Computed properties of YCo4Sn (Cmmm)

YCo4Sn was built from LaNi4Ge (Cmmm; itself a constructed crystal) by replacing La by Y, then replacing Ge by Sn, then replacing Ni by Co.

Method
Structure relaxed by r2SCAN in a DFT program. Relaxed separately: the hybrid HSE06 and PBEsol.

Computing times, on virtual CPUs of a shared AMD EPYC server
Method | k-points | One run
r2SCAN | 9×9×10 | 1.7 min on 2 CPUs
PBEsol | 9×9×10 | 1.8 min on 1 CPU
r2SCAN+rVV10 | 9×9×10 | 82 s on 1 CPU
HSEsol | 7×7×8 | 57 s on 8 CPUs
HSE06 | 7×7×8 | 66 s on 8 CPUs
PBEsol+DMFT (w2dynamics) | 8×8×8 | not given
One run is the wall time to compute the 6-atom cell from scratch, at fixed geometry with those k-points, plus any analysis of its bands, orbitals and charges, which differs between methods. DMFT's k-points and times are for primitive cells, which can have fewer atoms, and one run covers its bands and all the iterations of its loop.

r2SCAN tends to overstate a metal's moments. HSE06 tends to make a metal's bands too wide and its moments too large, so a GGA is often nearer to measurement. Bulk YCo4Sn was computed with parallel spins. At its relaxed geometry under PBEsol, the lower of two antiparallel starts ends within 15 meV per magnetic atom, so the true order is left open. That test may not hold for r2SCAN, which finds much larger moments.

Structure
The crystal is orthorhombic (Cmmm). Its primitive cell in JSON:
{"lattice_angstrom": [[2.4675, -4.7109, 0.0], [2.4675, 4.7109, 0.0], [0.0, 0.0, 4.0778]], "species": ["Co", "Co", "Co", "Co", "Sn", "Y"], "fractional": [[0.0, 0.5, 0.5], [0.5, 0.0, 0.5], [0.6973, 0.3027, 0.0], [0.3027, 0.6973, 0.0], [0.5, 0.5, 0.5], [0.0, 0.0, 0.0]]}

Properties
Formation energy (eV/atom): r2SCAN gives −0.178, HSE06 gives −0.368, PBEsol gives −0.169
Spin moment per atom (μB): r2SCAN gives 1.16, HSE06 gives 1.29, PBEsol gives 0.74
Volume per atom (Å³): r2SCAN gives 15.80, HSE06 gives 16.61, PBEsol gives 14.81
Bulk modulus (GPa): PBEsol gives 131

It has no band gap in r2SCAN, and the states at the Fermi level are mainly Co d. It has none in HSEsol or HSE06 either. Dynamical mean-field theory (PBEsol+DMFT in w2dynamics; U = 7.3 eV and J = 0.88 eV on Co d) describes the paramagnet at 600 K. Such results depend on U and J. The paramagnet is a Fermi liquid. It has a mass enhancement of 2.4 and unscreened d moments of up to 0.8 μB.

Stability
At 0 K, r2SCAN finds it unstable, with imaginary vibration at the zone centre (down to 433i cm⁻¹), though PBEsol finds no imaginary vibration at the zone centre.